Relaxed structures: P-3m1 Ag2F(10-10) on R-3m NaInSe2(10-14)

4 cells of Ag2F(10-10) on 2 of NaInSe2(10-14), with [2-423] along [1-210]; the film is strained by +1.4% and −4.1% in the plane and +1.8% along its normal. The learned potential PET-MAD placed the film on the substrate, for up to three pairs of terminations. DFT then relaxed up to 6 Å on each side of the interface, with the rest of the substrate held and the rest of the film rigid, and the same atoms of each slab alone.

The interface (40 Ag, 20 F, 16 In, 16 Na and 32 Se atoms), relaxed in r2SCAN+rVV10:
124
Lattice="7.959 0 0 0 8.2879 0 0 0 48" pbc="T T F"
Se 0.006 5.413 6.745
Se 3.986 5.413 6.745
Na 1.995 3.137 6.958
Na 5.975 3.137 6.958
Se 3.978 0.827 7.073
Se 7.958 0.827 7.073
In 1.994 7.156 7.242
In 5.974 7.156 7.242
In 0 0.967 9.836
In 3.98 0.967 9.836
Na 0 5.081 9.777
Na 3.98 5.081 9.777
Se 1.99 2.865 9.942
Se 5.97 2.865 9.942
Se 1.989 7.309 9.893
Se 5.969 7.309 9.893
Se 0 0.954 12.624
Se 3.98 0.954 12.624
In 1.99 2.878 12.723
In 5.969 2.878 12.723
Na 1.99 7.022 12.723
Na 5.969 7.022 12.723
Se 0 4.801 12.822
Se 3.98 4.801 12.822
Se 1.99 2.865 15.492
Se 5.969 2.865 15.492
Na 0 0.645 15.591
Na 3.98 0.645 15.591
In 0 4.789 15.591
In 3.98 4.789 15.591
Se 1.99 6.712 15.69
Se 5.969 6.712 15.69
Se 0 4.776 18.36
Se 3.98 4.776 18.36
Na 1.99 2.556 18.459
Na 5.969 2.556 18.459
In 1.99 6.699 18.459
In 5.969 6.699 18.459
Se 0 0.335 18.558
Se 3.98 0.335 18.558
Se 1.99 6.687 21.229
Se 5.969 6.687 21.229
In 0 0.322 21.327
In 3.98 0.322 21.327
Na 0 4.466 21.327
Na 3.98 4.466 21.327
Se 1.99 2.246 21.426
Se 5.969 2.246 21.426
Se 3.991 0.345 24.126
Se 7.954 0.304 24.089
In 1.973 2.233 24.228
In 5.983 2.236 24.175
Se 3.972 4.166 24.198
Na 2.005 6.407 24.229
Na 5.938 6.378 24.249
Se 7.944 4.158 24.285
In 3.941 4.201 26.85
Na 7.805 8.201 26.904
Se 2.01 2.336 26.964
Se 6.025 2.217 27.066
In 7.941 4.255 27.091
Se 5.869 5.992 27.188
Se 1.912 6.171 27.216
Na 4.003 0.112 27.529
F 7.879 3.954 29.212
Ag 7.314 1.471 29.535
Ag 5.295 3.414 29.491
Ag 3.373 5.53 29.464
Ag 1.333 7.555 29.539
F 3.786 7.96 29.641
F 1.65 1.619 29.999
F 5.624 5.699 30.324
Ag 1.781 3.806 30.887
Ag 5.783 7.96 30.915
Ag 3.759 1.717 30.966
Ag 7.769 5.838 31.011
Ag 0.304 0.203 31.964
Ag 6.255 2.257 31.995
Ag 4.279 4.332 31.961
Ag 2.307 6.391 31.98
F 2.563 0.435 32.706
F 0.579 2.55 32.669
F 6.549 4.551 32.786
F 4.52 6.691 32.758
Ag 2.763 2.701 33.623
Ag 0.784 4.768 33.64
Ag 6.737 6.846 33.628
Ag 4.749 0.624 33.65
Ag 7.302 1.172 34.552
Ag 5.3 3.242 34.566
Ag 3.325 5.313 34.564
Ag 1.323 7.389 34.559
F 1.571 1.403 35.41
F 7.54 3.474 35.41
F 5.55 5.546 35.41
F 3.561 7.619 35.41
Ag 3.795 1.608 36.269
Ag 1.805 3.68 36.269
Ag 7.774 5.752 36.269
Ag 5.785 7.824 36.269
Ag 0.381 0.107 37.177
Ag 6.35 2.179 37.177
Ag 4.361 4.251 37.177
Ag 2.371 6.323 37.177
F 2.464 0.173 38.293
F 0.475 2.245 38.293
F 6.444 4.317 38.293
F 4.454 6.389 38.293
Ag 4.778 0.518 38.746
Ag 2.788 2.59 38.746
Ag 0.798 4.662 38.746
Ag 6.768 6.734 38.746
Ag 7.163 0.939 40.064
Ag 5.174 3.011 40.064
Ag 3.184 5.083 40.064
Ag 1.194 7.155 40.064
Ag 3.449 1.167 41.1
Ag 1.459 3.239 41.1
Ag 7.428 5.311 41.1
Ag 5.439 7.383 41.1
F 1.174 0.932 41.282
F 7.143 3.004 41.282
F 5.153 5.076 41.282
F 3.163 7.148 41.282

The strained slab of P-3m1 Ag2F(10-10) alone (40 Ag and 20 F atoms), relaxed in r2SCAN+rVV10:
60
Lattice="7.959 0 0 0 8.2879 0 0 0 25.6" pbc="T T F"
F 1.993 1.955 6.916
F 0.003 4.025 6.915
F 5.972 6.097 6.916
F 3.984 8.172 6.917
Ag 7.673 1.722 7.138
Ag 5.684 3.794 7.137
Ag 3.694 5.868 7.137
Ag 1.707 7.941 7.138
Ag 3.966 1.944 8.134
Ag 1.976 4.015 8.131
Ag 7.947 6.088 8.127
Ag 5.956 8.158 8.135
Ag 0.368 0.281 9.473
Ag 6.338 2.354 9.474
Ag 4.348 4.426 9.473
Ag 2.356 6.496 9.473
F 2.691 0.615 9.959
F 0.703 2.687 9.958
F 6.672 4.761 9.956
F 4.681 6.83 9.961
Ag 4.78 0.685 11
Ag 2.79 2.757 10.999
Ag 0.8 4.828 11.001
Ag 6.769 6.901 10.999
Ag 7.301 1.222 11.971
Ag 5.311 3.294 11.97
Ag 3.321 5.366 11.97
Ag 1.332 7.438 11.971
F 1.567 1.455 12.799
F 7.536 3.527 12.799
F 5.547 5.599 12.799
F 3.557 7.671 12.799
Ag 3.792 1.66 13.658
Ag 1.802 3.732 13.658
Ag 7.771 5.804 13.658
Ag 5.781 7.876 13.658
Ag 0.378 0.159 14.566
Ag 6.347 2.231 14.566
Ag 4.357 4.303 14.566
Ag 2.367 6.375 14.566
F 2.461 0.226 15.682
F 0.471 2.297 15.682
F 6.44 4.37 15.682
F 4.451 6.441 15.682
Ag 4.774 0.57 16.136
Ag 2.784 2.642 16.136
Ag 0.795 4.714 16.136
Ag 6.764 6.786 16.136
Ag 7.16 0.991 17.453
Ag 5.17 3.063 17.453
Ag 3.18 5.135 17.453
Ag 1.191 7.207 17.453
Ag 3.445 1.219 18.489
Ag 1.456 3.291 18.489
Ag 7.425 5.363 18.489
Ag 5.435 7.435 18.489
F 1.17 0.985 18.671
F 7.139 3.057 18.671
F 5.15 5.128 18.671
F 3.16 7.2 18.671
